Relaxed structures from a DFT study of an ordered monolayer of the carboxylic acid C13H26O2 (R-COOH → RCOO* + ½ H2, R = dodecyl) on bare Ag(111)

They can include metastable forms, forms that only their symmetry keeps from distorting, and reference structures, such as a clean host or a free molecule. Many lattices were held, and may come from another functional. Learned potentials proposed many of the starting structures, and made any amorphous part.

A free molecule (13 C, 26 H and 2 O atoms), relaxed in rev-vdW-DF2:
41
pbc="F F F"
O 0.389 -0.004 -8.704
C -0.403 -0.001 -7.588
O -1.619 0.001 -7.654
C 0.423 -0.003 -6.326
C -0.416 -0.005 -5.053
C 0.443 -0.002 -3.789
C -0.385 -0.003 -2.504
C 0.461 0.002 -1.232
C -0.372 0.001 0.05
C 0.471 0.004 1.325
C -0.364 0.003 2.606
C 0.478 0.002 3.882
C -0.355 0.001 5.163
C 0.487 -0.001 6.439
C -0.358 0.001 7.712
H -0.219 -0.002 -9.475
H 1.094 -0.879 -6.367
H 1.092 0.875 -6.364
H -1.079 -0.887 -5.055
H -1.083 0.873 -5.056
H 1.111 -0.885 -3.793
H 1.108 0.883 -3.795
H -1.049 -0.888 -2.499
H -1.054 0.879 -2.502
H 1.129 -0.88 -1.233
H 1.125 0.887 -1.236
H -1.036 -0.884 0.053
H -1.04 0.884 0.051
H 1.134 0.89 1.323
H 1.139 -0.877 1.324
H -1.029 -0.882 2.607
H -1.031 0.886 2.608
H 1.145 -0.881 3.879
H 1.144 0.887 3.88
H -1.021 0.885 5.167
H -1.022 -0.882 5.165
H 1.15 -0.885 6.433
H 1.154 0.881 6.434
H -1.009 -0.887 7.755
H 0.269 0.001 8.616
H -1.007 0.89 7.754

A free molecule (13 C, 26 H and 2 O atoms), relaxed in rev-vdW-DF2:
41
pbc="F F F"
O -0.869 0.987 -7.948
C -0.24 -0.177 -7.594
O -0.393 -1.213 -8.218
C 0.591 -0.007 -6.351
C -0.282 -0.113 -5.086
C 0.541 0.011 -3.805
C -0.308 -0.09 -2.537
C 0.51 0.031 -1.251
C -0.336 -0.068 0.019
C 0.481 0.05 1.305
C -0.362 -0.052 2.575
C 0.456 0.066 3.861
C -0.386 -0.038 5.132
C 0.433 0.08 6.418
C -0.422 -0.022 7.681
H -1.419 0.778 -8.734
H 1.355 -0.798 -6.349
H 1.092 0.974 -6.373
H -0.813 -1.082 -5.095
H -1.055 0.676 -5.111
H 1.317 -0.777 -3.791
H 1.081 0.976 -3.809
H -0.851 -1.054 -2.536
H -1.083 0.698 -2.553
H 1.054 0.994 -1.253
H 1.285 -0.759 -1.235
H -0.883 -1.03 0.02
H -1.11 0.723 0.004
H 1.258 -0.739 1.318
H 1.026 1.013 1.305
H -0.908 -1.015 2.576
H -1.138 0.738 2.563
H 1.233 -0.723 3.872
H 1 1.03 3.861
H -1.163 0.75 5.121
H -0.929 -1.002 5.133
H 1.208 -0.709 6.427
H 0.976 1.043 6.413
H -1.185 0.773 7.708
H -0.95 -0.989 7.724
H 0.188 0.067 8.593

A slab (20 Ag, 26 C, 50 H and 4 O atoms), relaxed in rev-vdW-DF2 with the first 10 atoms held:
100
Lattice="-7.2064 2.4964 0 0 -4.9927 0 0 0 42" pbc="T T F"
Ag -2.882 -3.328 1
Ag 0 -3.328 1
Ag -4.324 -0.832 1
Ag -1.441 -0.832 1
Ag -5.765 1.664 1
Ag -1.441 -4.161 3.354
Ag -5.765 -1.664 3.354
Ag -2.883 -1.664 3.354
Ag 0 -1.664 3.354
Ag -4.324 0.832 3.354
Ag -4.347 -2.537 5.694
Ag -1.448 -2.536 5.723
Ag -2.89 -0.053 5.714
Ag -5.797 -0.021 5.716
Ag -0.033 -0.027 5.739
Ag -2.929 -3.38 7.984
Ag -4.359 -0.852 7.989
Ag -0.022 -3.395 8.113
Ag -1.493 -0.907 8.109
Ag -5.8 1.61 8.064
O -6.28 -2.239 10.056
O -0.985 -2.027 10.094
O -2.781 -3.422 10.177
O -4.506 -0.825 10.196
C -1.781 -2.833 10.694
C -5.324 -1.654 10.692
H -0.944 -4.171 12.054
C -1.479 -3.204 12.134
H -4.639 -3.026 12.109
C -5.135 -2.035 12.15
H -3.343 -0.87 12.438
H -6.903 0.473 12.409
H -2.435 -3.431 12.634
H -6.122 -2.21 12.605
C -0.651 -2.204 12.932
H -1.171 -1.228 12.954
C -4.299 -1.048 12.961
H -4.812 -0.069 12.98
H -7.062 -1.153 14.33
C -0.408 -2.691 14.361
H -3.506 -2.483 14.374
C -4.05 -1.52 14.393
H -2.304 -0.288 14.749
H -1.378 -2.924 14.841
H -5.88 1.034 14.757
H -5.015 -1.734 14.889
C -3.269 -0.515 15.241
C -6.849 0.798 15.234
H -0.199 -0.743 15.278
H -3.823 0.442 15.273
H -2.448 -1.947 16.639
H -6.039 -0.659 16.611
C -3.015 -0.996 16.669
C -6.607 0.289 16.655
H -0.369 -2.461 17.126
H -1.3 0.268 17.057
H -4.893 1.54 17.07
H -3.98 -1.24 17.15
C -2.264 0.013 17.537
C -5.86 1.285 17.542
H -6.43 -2.761 17.592
H -2.838 0.958 17.581
H -1.436 -1.435 18.911
H -5.041 -0.178 18.907
C -2.01 -0.491 18.958
C -5.613 0.767 18.959
H -0.301 -4.225 19.381
H -3.902 -2.973 19.389
H -2.975 -0.752 19.432
H -6.58 0.505 19.428
C -1.269 -4.487 19.849
H -1.842 -3.543 19.903
C -4.87 -3.235 19.856
H -5.442 -2.289 19.912
H -0.461 -0.973 21.202
H -4.064 0.275 21.205
C -1.027 -0.024 21.262
C -4.63 1.224 21.268
H -2.909 -2.538 21.722
H -6.514 -1.289 21.717
H -1.997 -0.286 21.725
H -5.6 0.964 21.73
C -0.281 -4.044 22.175
H -0.842 -3.093 22.242
C -3.882 -2.797 22.181
H -4.444 -1.846 22.248
H -3.107 0.681 23.505
H -6.71 1.93 23.497
C -0.046 -4.6 23.581
C -3.65 -3.353 23.587
H -1.91 -2.122 24.043
H -5.516 -0.866 24.037
H -1.018 0.148 24.045
H -4.622 1.397 24.05
C -2.873 -2.402 24.497
C -6.476 -1.154 24.492
H -3.436 -1.473 24.678
H -7.042 -0.228 24.681
H -2.662 -2.86 25.477
H -6.259 -1.618 25.468

A slab (20 Ag, 26 C, 50 H and 4 O atoms), relaxed in rev-vdW-DF2 with the first 10 atoms held:
100
Lattice="-7.2064 2.4964 0 0 -4.9927 0 0 0 42" pbc="T T F"
Ag -2.882 -3.328 1
Ag 0 -3.328 1
Ag -4.324 -0.832 1
Ag -1.441 -0.832 1
Ag -5.765 1.664 1
Ag -1.441 -4.161 3.354
Ag -5.765 -1.664 3.354
Ag -2.883 -1.664 3.354
Ag 0 -1.664 3.354
Ag -4.324 0.832 3.354
Ag -4.329 -2.542 5.717
Ag -1.473 -2.521 5.742
Ag -5.791 -0.03 5.696
Ag -2.886 -0.035 5.724
Ag -0.028 -0.013 5.719
Ag -4.37 -0.868 7.978
Ag -5.797 1.658 7.998
Ag -2.93 -3.393 8.111
Ag -0.035 -3.374 8.08
Ag -1.465 -0.886 8.109
O -0.578 -2.12 10.036
O -2.512 0.603 10.148
O -4.266 -0.849 10.165
O -5.987 1.752 10.208
C -3.291 -0.24 10.71
C -6.825 0.937 10.69
H -2.491 -1.613 12.061
C -3.01 -0.638 12.148
H -6.177 -0.458 12.101
C -6.662 0.537 12.147
H -1.212 -4.48 12.468
H -4.857 1.67 12.483
H -0.452 -2.128 12.585
H -3.975 -0.858 12.634
H -2.686 -3.67 12.994
H -6.323 -2.503 13.008
C -2.18 0.34 12.97
C -5.826 1.503 12.984
H -1.447 -1.139 14.368
C -1.972 -0.165 14.398
H -5.089 0.031 14.391
C -5.613 1.006 14.415
H -0.21 -3.982 14.838
H -3.846 -2.801 14.827
H -2.956 -0.375 14.86
H -6.592 0.804 14.889
C -1.195 -4.196 15.294
H -1.724 -3.225 15.339
C -4.826 -3.014 15.294
H -5.358 -2.044 15.334
H -0.458 -0.704 16.663
C -0.997 0.261 16.712
H -4.074 0.498 16.678
C -4.616 1.462 16.718
H -2.874 -2.328 17.18
H -6.463 -1.044 17.193
H -1.984 0.028 17.155
H -5.598 1.233 17.172
C -0.242 -3.778 17.636
C -3.858 -2.564 17.629
H -0.785 -2.815 17.694
H -4.404 -1.603 17.681
C -0.047 -4.335 19.046
C -3.658 -3.109 19.043
H -3.108 0.925 18.989
H -6.703 2.196 18.986
H -1.033 -4.585 19.481
H -4.644 -3.357 19.482
H -1.932 -1.903 19.546
H -5.527 -0.637 19.555
C -2.917 -2.156 19.981
H -3.47 -1.2 20.049
C -6.513 -0.89 19.989
H -7.065 0.067 20.059
H -2.174 -3.689 21.31
H -5.77 -2.427 21.314
C -2.724 -2.731 21.384
C -6.321 -1.47 21.39
H -0.102 -4.224 21.817
H -3.711 -2.988 21.813
H -0.997 -1.541 21.915
H -4.594 -0.281 21.923
C -1.984 -1.8 22.343
H -2.533 -0.843 22.428
C -5.581 -0.54 22.351
H -6.131 0.417 22.437
H -1.258 -3.367 23.635
H -4.855 -2.107 23.642
C -1.789 -2.403 23.736
C -5.387 -1.143 23.743
H -2.775 -2.647 24.17
H -6.373 -1.388 24.178
H -0.044 -1.209 24.267
H -3.643 0.052 24.272
C -1.021 -1.49 24.691
C -4.618 -0.231 24.698
H -1.575 -0.558 24.886
H -5.173 0.7 24.895
H -0.838 -1.979 25.661
H -4.432 -0.72 25.667

A slab (20 Ag, 26 C, 50 H and 4 O atoms), relaxed in rev-vdW-DF2 with the first 10 atoms held:
100
Lattice="-7.2064 2.4964 0 0 -4.9927 0 0 0 42" pbc="T T F"
Ag -2.882 -3.328 1
Ag 0 -3.328 1
Ag -4.324 -0.832 1
Ag -1.441 -0.832 1
Ag -5.765 1.664 1
Ag -1.441 -4.161 3.354
Ag -5.765 -1.664 3.354
Ag -2.883 -1.664 3.354
Ag 0 -1.664 3.354
Ag -4.324 0.832 3.354
Ag -4.355 -2.52 5.743
Ag -1.466 -2.529 5.696
Ag -5.77 -0.036 5.726
Ag -2.914 -0.014 5.717
Ag -0.005 -0.047 5.716
Ag -0.046 -3.37 7.983
Ag -1.474 -0.843 7.991
Ag -2.917 -3.379 8.076
Ag -4.349 -0.89 8.114
Ag -5.816 1.598 8.109
O -3.444 -2.165 10.039
O -5.354 0.535 10.119
O -7.148 -0.864 10.175
O -1.669 -0.757 10.199
C -2.489 -1.587 10.686
C -6.15 -0.279 10.703
H -1.823 -2.979 12.092
C -2.307 -1.984 12.14
H -5.338 -1.642 12.057
C -5.858 -0.667 12.142
H -0.499 -0.849 12.45
H -4.058 0.486 12.435
H -3.298 -2.151 12.592
H -6.819 -0.883 12.638
C -5.02 0.317 12.948
C -1.462 -1.013 12.963
H -1.958 -0.026 12.983
H -5.526 1.3 12.971
H -4.273 -1.153 14.347
H -0.711 -2.475 14.372
C -1.234 -1.499 14.394
C -4.798 -0.18 14.377
H -5.777 -0.387 14.85
H -3.031 0.998 14.796
H -6.667 2.182 14.776
H -2.208 -1.697 14.88
H -0.965 -4.541 15.292
H -4.54 -3.234 15.304
C -0.437 -0.52 15.256
C -4.012 0.787 15.261
H -3.269 -0.709 16.632
H -6.882 0.504 16.643
C -0.212 -1.025 16.681
C -3.804 0.259 16.68
H -2.051 -3.55 17.139
H -5.666 -2.323 17.114
H -1.191 -1.246 17.148
H -4.787 0.033 17.134
C -3.034 -3.779 17.592
C -6.646 -2.551 17.575
H -7.186 -1.587 17.626
H -3.571 -2.813 17.65
H -2.292 -0.304 18.94
H -5.892 0.942 18.937
C -2.832 0.66 19.002
C -6.435 1.905 18.991
H -0.211 -0.829 19.441
H -3.816 0.423 19.448
H -1.087 -3.148 19.491
H -4.694 -1.893 19.472
C -2.072 -3.388 19.934
C -5.678 -2.135 19.916
H -2.614 -2.425 20.003
H -6.222 -1.173 19.982
H -4.937 1.327 21.25
C -1.876 -3.961 21.337
C -5.479 -2.703 21.321
H -1.336 0.069 21.264
H -3.739 -1.522 21.831
H -2.863 0.787 21.773
H -6.466 2.044 21.759
H -0.135 -2.785 21.851
C -1.122 -3.03 22.286
C -4.725 -1.77 22.269
H -1.662 -2.067 22.365
H -5.266 -0.809 22.35
H -0.405 -4.591 23.59
H -4 -3.331 23.568
C -0.928 -3.622 23.684
C -4.526 -2.364 23.664
H -1.914 -3.854 24.123
H -5.51 -2.599 24.107
H -2.769 -1.178 24.175
H -6.377 0.058 24.197
C -0.148 -2.707 24.627
C -3.745 -1.448 24.606
H -0.694 -1.768 24.814
H -4.292 -0.51 24.795
H -3.56 -1.928 25.581
H -7.171 -0.69 25.602

A slab (20 Ag atoms), relaxed in rev-vdW-DF2 with the first 10 atoms held:
20
Lattice="-7.2064 2.4964 0 0 -4.9927 0 0 0 42" pbc="T T F"
Ag -2.882 -3.328 1
Ag 0 -3.328 1
Ag -4.324 -0.832 1
Ag -1.441 -0.832 1
Ag -5.765 1.664 1
Ag -1.441 -4.161 3.354
Ag -5.765 -1.664 3.354
Ag -2.883 -1.664 3.354
Ag 0 -1.664 3.354
Ag -4.324 0.832 3.354
Ag -4.336 -2.528 5.705
Ag -1.452 -2.533 5.705
Ag -5.776 -0.034 5.704
Ag -2.894 -0.033 5.705
Ag -0.012 -0.038 5.706
Ag -2.906 -3.378 8.08
Ag -0.021 -3.38 8.072
Ag -4.345 -0.882 8.082
Ag -1.463 -0.881 8.073
Ag -5.784 1.612 8.079

A slab (12 Ag, 13 C, 25 H and 2 O atoms), relaxed in rev-vdW-DF2 with the first 6 atoms held:
52
Lattice="-4.3238 2.4964 0 0 -4.9927 0 0 0 42" pbc="T T F"
Ag 0 -3.328 1
Ag -1.441 -0.832 1
Ag -2.882 1.664 1
Ag -2.883 -1.664 3.354
Ag 0 -1.664 3.354
Ag -1.441 0.832 3.354
Ag -1.437 -2.498 5.726
Ag -0.007 -0.003 5.721
Ag -2.878 0.02 5.757
Ag -0.044 -3.31 8.045
Ag -1.425 -0.841 8.057
Ag -2.885 1.648 8.114
O -3.647 -2.027 9.946
O -1.552 -1.26 10.322
C -2.76 -1.414 10.659
H -4.209 -0.319 11.749
H -2.049 0.966 11.926
C -3.25 -0.823 11.97
H -3.501 -1.666 12.64
C -2.266 0.138 12.628
H -1.299 -0.374 12.784
H -3.754 1.203 13.788
H -1.598 -2.491 13.944
C -2.785 0.692 13.953
C -1.812 -3.336 14.626
H -3.006 -0.146 14.644
H -0.841 -3.846 14.78
H -3.289 -2.292 15.817
C -2.314 -2.797 15.965
H -1.143 -0.977 15.956
C -1.341 -1.83 16.635
H -2.518 1.349 16.648
H -0.363 -2.332 16.775
H -2.814 -0.803 17.844
H -0.67 -4.474 17.988
C -1.836 -1.305 17.982
H -2.033 -2.16 18.658
C -0.864 -0.341 18.658
H -4.209 1.654 18.791
H -2.336 0.673 19.877
H -0.192 -3.003 20.05
C -1.36 0.166 20.011
C -0.388 -3.875 20.705
H -1.562 -0.698 20.673
H -3.733 -1.882 20.829
H -1.856 -2.879 21.938
C -0.882 -3.387 22.067
H -4.017 0.937 22.144
H -1.082 -4.261 22.714
C -4.223 0.048 22.762
H -3.258 -0.455 22.944
H -0.285 -2.101 23.734

A slab (12 Ag, 13 C, 25 H and 2 O atoms), relaxed in rev-vdW-DF2 with the first 6 atoms held:
52
Lattice="-4.3238 2.4964 0 0 -4.9927 0 0 0 42" pbc="T T F"
Ag 0 -3.328 1
Ag -1.441 -0.832 1
Ag -2.882 1.664 1
Ag -2.883 -1.664 3.354
Ag 0 -1.664 3.354
Ag -1.441 0.832 3.354
Ag -1.434 -2.493 5.745
Ag -2.877 -0.016 5.715
Ag -0.016 -0.008 5.743
Ag -2.883 1.642 8.032
Ag -4.318 -0.874 8.05
Ag -1.447 -0.866 8.131
O -4.07 -0.421 10.178
O -1.794 -0.397 10.303
C -2.96 -0.257 10.79
H -1.872 -3.07 12.126
C -3.097 0.143 12.252
H -4.084 0.62 12.355
H -3.143 -0.797 12.836
H -1.032 0.525 12.795
C -2.002 1.055 12.8
C -2.363 -3.469 14.212
H -3.353 -2.972 14.18
H -1.206 -1.64 14.192
H -0.37 -3.01 14.93
C -1.358 -2.515 14.852
H -2.497 0.642 14.869
H -2.783 -1.534 16.148
C -1.797 -2.032 16.234
H -0.636 -0.205 16.227
H -1.96 -2.905 16.896
C -0.808 -1.073 16.894
H -4.148 0.925 16.998
H -2.254 -0.072 18.154
H -0.107 -3.742 18.268
C -1.272 -0.574 18.262
C -0.29 -4.609 18.933
H -1.451 -1.441 18.928
H -3.633 -2.614 19.049
H -1.749 -3.607 20.175
C -0.771 -4.112 20.296
H -3.93 0.209 20.332
C -4.118 -0.666 20.985
H -0.963 0.011 20.954
H -3.138 -1.169 21.101
H -1.254 -2.168 22.231
C -0.281 -2.681 22.352
H -3.415 1.643 22.434
H -0.48 -3.557 22.996
C -3.615 0.748 23.047
H -2.65 0.244 23.217
H -3.993 1.088 24.024

A slab (12 Ag, 13 C, 25 H and 2 O atoms), relaxed in rev-vdW-DF2 with the first 6 atoms held:
52
Lattice="-4.3238 2.4964 0 0 -4.9927 0 0 0 42" pbc="T T F"
Ag 0 -3.328 1
Ag -1.441 -0.832 1
Ag -2.882 1.664 1
Ag -2.883 -1.664 3.354
Ag 0 -1.664 3.354
Ag -1.441 0.832 3.354
Ag -1.435 -2.497 5.734
Ag -2.878 0.003 5.737
Ag -0.021 -0.017 5.721
Ag -0.037 -3.323 8.042
Ag -2.882 1.619 8.049
Ag -1.447 -0.845 8.11
O -3.592 -2.126 9.881
O -1.735 -0.937 10.397
C -2.794 -1.547 10.716
H -4.22 0.32 12.09
H -4.109 -2.241 12.236
C -3.215 -1.604 12.172
H -2.404 -2.083 12.75
C -3.51 -0.213 12.752
H -2.581 0.386 12.76
H -0.691 -3.435 14.122
H -0.771 -0.902 14.178
C -4.092 -0.326 14.163
C -0.091 -1.486 14.829
H -3.39 -0.893 14.806
H -3.49 1.615 14.917
H -1.652 -2.254 16.116
C -0.728 -1.649 16.21
H -1.728 0.272 16.246
H -0.051 -2.239 16.86
C -1.063 -0.326 16.899
H -0.138 -4.72 17.014
H -2.65 -1.105 18.148
C -1.725 -0.507 18.267
H -2.724 1.415 18.311
H -1.062 -1.108 18.92
C -2.064 0.811 18.965
H -1.139 -3.585 19.089
H -3.659 0.029 20.203
C -2.731 0.622 20.328
H -3.729 -2.45 20.393
C -3.062 -3.058 21.035
H -2.072 0.012 20.975
H -2.135 -2.462 21.152
H -0.318 -1.342 22.288
C -3.713 1.743 22.406
H -0.381 -3.805 22.499
H -3.047 1.133 23.043
C -4.027 -1.93 23.107
H -3.108 -1.345 23.276
H -0.182 -4.587 24.086

A slab (12 Ag atoms), relaxed in rev-vdW-DF2 with the first 6 atoms held:
12
Lattice="-4.3238 2.4964 0 0 -4.9927 0 0 0 42" pbc="T T F"
Ag 0 -3.328 1
Ag -1.441 -0.832 1
Ag -2.882 1.664 1
Ag -2.883 -1.664 3.354
Ag 0 -1.664 3.354
Ag -1.441 0.832 3.354
Ag -1.443 -2.495 5.725
Ag -2.882 -0.001 5.725
Ag -0.002 -0.001 5.728
Ag -0.004 -3.339 8.084
Ag -1.446 -0.841 8.086
Ag -2.889 1.657 8.085

A slab (28 Ag, 26 C, 50 H and 4 O atoms), relaxed in rev-vdW-DF2 with the first 14 atoms held:
108
Lattice="-10.089 -2.4964 0 0 -4.9927 0 0 0 42" pbc="T T F"
Ag -7.206 -5.825 1
Ag -4.324 -5.825 1
Ag -8.648 -3.328 1
Ag -5.765 -3.328 1
Ag -2.882 -3.328 1
Ag 0 -3.328 1
Ag -1.441 -0.832 1
Ag -8.648 -6.657 3.354
Ag -7.206 -4.161 3.354
Ag -4.324 -4.161 3.354
Ag -1.441 -4.161 3.354
Ag -5.765 -1.664 3.354
Ag -2.883 -1.664 3.354
Ag 0 -1.664 3.354
Ag -8.671 -5.011 5.716
Ag -5.784 -4.996 5.727
Ag -2.896 -5.004 5.716
Ag -7.249 -2.514 5.696
Ag -4.351 -2.496 5.738
Ag -1.487 -2.506 5.741
Ag -0.037 -0.04 5.738
Ag -7.249 -5.828 8.03
Ag -0.034 -3.384 8.047
Ag -5.812 -3.339 8.05
Ag -4.344 -5.829 8.071
Ag -8.702 -3.394 8.067
Ag -2.905 -3.336 8.083
Ag -1.465 -0.887 8.137
O -3.716 -4.588 10.027
O -6.412 -2.12 9.962
O -8.379 -3.211 10.292
O -1.821 -0.794 10.389
C -7.421 -2.479 10.682
C -2.794 -5.077 10.783
H -8.702 -5.201 11.514
H -9.633 -6.594 12.101
H -4.033 -2.953 12.088
C -7.49 -1.925 12.086
H -6.562 -6.364 12.293
C -8.712 -6.006 12.271
C -2.857 -4.756 12.273
H -4.976 -4.376 12.525
H -1.888 -4.284 12.522
C -4.014 -3.863 12.717
H -7.552 -2.773 12.791
H -2.857 -0.727 12.816
H -9.872 -3.63 13.186
C -8.708 -5.393 13.669
H -7.75 -4.854 13.821
H -0.738 -2.471 13.828
C -9.862 -4.434 13.946
H -5.064 -1.659 13.981
C -3.911 -3.472 14.195
H -8.713 -6.201 14.427
H -2.936 -2.974 14.373
H -6.01 -3.055 14.507
C -5.038 -2.543 14.648
H -3.901 -4.382 14.827
H -0.838 -4.543 14.981
C -9.771 -3.841 15.351
H -8.8 -3.317 15.46
H -1.786 -0.904 15.607
C -0.813 -0.384 15.709
H -6.1 -5.26 15.776
H -9.746 -4.665 16.093
C -4.933 -2.063 16.095
H -3.965 -1.546 16.244
H -7.043 -6.638 16.353
C -6.075 -6.113 16.484
H -1.84 -3.018 16.812
H -4.919 -2.933 16.78
C -0.678 -4.819 17.125
H -9.792 -6.796 17.219
H -2.775 -4.383 17.43
C -1.8 -3.864 17.525
H -7.154 -3.791 17.563
H -0.638 -0.667 17.845
C -5.981 -5.578 17.912
H -5.015 -5.051 18.044
H -8.092 -5.163 18.158
C -7.126 -4.634 18.281
H -5.958 -6.426 18.624
H -2.819 -1.528 18.679
C -1.645 -3.329 18.947
H -0.672 -2.805 19.034
H -3.741 -2.907 19.282
C -2.768 -2.386 19.377
H -8.206 -2.297 19.37
H -1.59 -4.18 19.653
C -7.029 -4.085 19.705
H -6.066 -3.551 19.827
H -9.141 -3.677 19.95
C -8.177 -3.147 20.079
H -6.996 -4.928 20.422
H -3.806 -5.052 20.555
C -2.61 -1.868 20.807
H -1.637 -1.347 20.895
H -9.29 -5.815 21.187
H -4.714 -1.446 21.192
C -3.74 -0.93 21.228
H -2.557 -2.727 21.502
C -8.084 -2.612 21.509
H -7.122 -2.081 21.634
H -0.117 -4.703 21.819
C -9.238 -6.673 21.877
H -8.053 -3.464 22.213
H -3.599 -5.545 22.253
H -9.133 -6.278 22.899

A slab (28 Ag, 26 C, 50 H and 4 O atoms), relaxed in rev-vdW-DF2 with the first 14 atoms held:
108
Lattice="-10.089 -2.4964 0 0 -4.9927 0 0 0 42" pbc="T T F"
Ag -7.206 -5.825 1
Ag -4.324 -5.825 1
Ag -8.648 -3.328 1
Ag -5.765 -3.328 1
Ag -2.882 -3.328 1
Ag 0 -3.328 1
Ag -1.441 -0.832 1
Ag -8.648 -6.657 3.354
Ag -7.206 -4.161 3.354
Ag -4.324 -4.161 3.354
Ag -1.441 -4.161 3.354
Ag -5.765 -1.664 3.354
Ag -2.883 -1.664 3.354
Ag 0 -1.664 3.354
Ag -8.686 -5.007 5.714
Ag -5.79 -4.981 5.741
Ag -2.916 -5.012 5.691
Ag -4.37 -2.499 5.699
Ag -1.456 -2.509 5.707
Ag -7.238 -2.517 5.773
Ag -0.011 -0.018 5.754
Ag -7.242 -5.825 8.033
Ag -4.394 -5.787 8.042
Ag -2.921 -3.355 7.975
Ag -8.722 -3.355 8.138
Ag -0.108 -3.354 8.088
Ag -1.503 -0.859 8.072
Ag -5.797 -3.278 8.157
O -8.04 -4.687 10.027
O -3.537 -1.287 10.058
O -9.806 -6.087 10.308
O -4.932 -3.07 10.28
C -8.682 -5.611 10.661
C -3.949 -2.349 10.652
H -7.659 -2.242 11.511
H -1.308 -1.781 11.472
H -6.065 -5.297 11.649
H -2.788 -3.827 11.598
C -8.002 -6.239 11.864
C -3.164 -2.819 11.866
C -2.012 -1.922 12.311
C -6.827 -5.453 12.434
H -8.774 -6.445 12.626
H -2.394 -0.918 12.569
H -7.163 -4.439 12.725
H -3.885 -2.987 12.687
H -9.464 -4.017 13.206
H -0.894 -3.523 13.229
H -5.879 -2.176 13.348
H -4.258 -5.248 13.437
C -1.275 -2.52 13.508
C -6.207 -6.152 13.643
C -0.117 -1.663 14.017
C -5.025 -5.378 14.223
H -1.99 -2.688 14.338
H -0.488 -0.649 14.266
H -6.974 -6.298 14.428
H -5.358 -4.356 14.493
H -9.167 -5.784 14.996
H -7.595 -3.813 15.004
H -2.446 -5.118 15.217
C -9.527 -4.765 15.245
H -4.054 -2.065 15.185
C -4.392 -6.036 15.448
C -8.361 -3.943 15.793
C -3.213 -5.239 16.006
H -8.714 -2.923 16.044
H -0.192 -2.408 16.044
H -5.157 -6.165 16.237
H -3.552 -4.214 16.256
H -7.382 -5.6 16.779
H -5.771 -3.662 16.807
H -0.632 -4.945 17.005
C -7.721 -4.575 17.029
H -2.231 -1.902 16.994
C -2.574 -0.878 17.242
C -6.545 -3.779 17.59
C -1.401 -5.061 17.793
H -8.49 -4.698 17.817
H -6.88 -2.752 17.838
H -1.744 -4.036 18.032
H -3.341 -0.999 18.031
H -5.59 -5.447 18.582
H -3.963 -3.525 18.635
C -5.924 -4.42 18.831
H -8.91 -2.266 18.807
H -0.424 -1.716 18.796
C -0.766 -0.69 19.036
C -4.749 -3.632 19.407
C -9.683 -7.372 19.591
H -6.702 -4.537 19.61
H -5.078 -2.603 19.647
H -10.024 -6.346 19.831
H -1.537 -0.805 19.823
H -3.812 -5.297 20.412
H -2.186 -3.332 20.485
H -8.723 -4.031 20.594
H -7.1 -2.062 20.608
C -4.147 -4.273 20.658
C -9.054 -3.004 20.837
C -2.981 -3.472 21.236
H -4.939 -4.387 21.422
C -7.876 -2.196 21.38
H -9.829 -3.111 21.619
H -3.311 -2.47 21.558
H -8.2 -6.184 21.699
H -2.533 -3.974 22.109
H -7.407 -2.688 22.246

A slab (28 Ag, 26 C, 50 H and 4 O atoms), relaxed in rev-vdW-DF2 with the first 14 atoms held:
108
Lattice="-5.7651 -4.9927 0 1.4413 -7.4891 0 0 0 42" pbc="T T F"
Ag -4.324 -10.818 1
Ag -2.882 -8.321 1
Ag 0 -8.321 1
Ag -4.324 -5.825 1
Ag -1.441 -5.825 1
Ag -2.882 -3.328 1
Ag 0 -3.328 1
Ag -4.324 -9.153 3.354
Ag -1.441 -9.153 3.354
Ag -2.883 -6.657 3.354
Ag 0 -6.657 3.354
Ag -4.324 -4.161 3.354
Ag -1.441 -4.161 3.354
Ag 0 -1.664 3.354
Ag -2.908 -9.988 5.75
Ag -4.352 -7.477 5.69
Ag -1.467 -7.474 5.703
Ag 1.405 -7.479 5.709
Ag -2.897 -4.953 5.729
Ag -0.032 -4.981 5.715
Ag -1.477 -2.462 5.734
Ag -2.924 -8.303 8.042
Ag -4.352 -5.804 8.021
Ag -1.525 -5.813 8.037
Ag -0.012 -3.318 7.998
Ag -4.324 -10.797 8.084
Ag -0.034 -8.275 8.09
Ag -2.901 -3.285 8.167
O 0.602 -6.971 10.033
O -0.115 -3.254 10.188
O -1.489 -6.116 10.268
O -2.282 -2.563 10.268
C -0.344 -6.418 10.719
C -1.129 -2.756 10.782
H -4.317 -9.598 11.696
H -5.146 -5.879 11.764
H -3.643 -11.182 12.088
H -4.512 -7.469 12.177
C -0.045 -6.095 12.172
C -0.905 -2.346 12.232
C -4.426 -10.46 12.378
C -5.28 -6.73 12.458
H -0.845 -5.435 12.541
H -1.712 -1.657 12.523
H -0.118 -7.037 12.747
H -1.028 -3.253 12.855
H -2.649 -8.595 13.371
H -3.469 -4.872 13.401
H -2.073 -10.195 13.838
C -4.223 -10.006 13.822
H -2.893 -6.475 13.857
C -5.046 -6.268 13.896
C -2.832 -9.428 14.077
C -3.641 -5.701 14.114
H 0.776 -4.259 14.085
H -0.031 -0.513 14.176
H -4.394 -10.857 14.511
H -5.21 -7.115 14.592
H -1.043 -7.542 15.086
H -1.821 -3.807 15.086
C -2.633 -8.944 15.513
H -1.242 -5.416 15.518
C -3.4 -5.214 15.544
H -1.921 -1.665 15.531
C -1.236 -8.386 15.778
H -3.39 -8.173 15.75
C -1.997 -4.652 15.78
H -4.15 -4.442 15.799
H -2.829 -9.78 16.212
H -3.58 -6.048 16.25
H 0.545 -6.501 16.781
H -0.201 -2.76 16.77
C -1.029 -7.917 17.217
H 0.389 -4.364 17.206
C -1.769 -4.181 17.217
H -0.314 -0.616 17.223
C 0.364 -7.345 17.475
H -1.792 -7.158 17.471
C -0.374 -3.606 17.463
H -2.531 -3.423 17.478
H -1.209 -8.764 17.907
H -1.942 -5.027 17.909
H -3.639 -10.427 18.466
H -4.37 -6.689 18.452
H -3.761 -8.285 18.884
C 0.574 -6.872 18.913
H -4.472 -4.533 18.902
C -0.157 -3.133 18.901
C -4.532 -7.536 19.146
C -3.803 -11.274 19.16
H -0.195 -6.119 19.166
H -0.924 -2.379 19.157
H 0.405 -7.717 19.607
H -0.324 -3.978 19.597
H -2.025 -9.351 20.122
H -2.755 -5.605 20.111
C -3.587 -10.795 20.596
H -2.133 -7.186 20.619
C -4.311 -7.057 20.581
H -2.852 -3.44 20.648
C -2.204 -10.185 20.819
H -4.368 -10.055 20.849
C -2.927 -6.447 20.801
H -5.09 -6.316 20.837
H -3.738 -11.639 21.293
H -4.459 -7.902 21.278
H -2.086 -9.797 21.843
H -2.805 -6.068 21.828
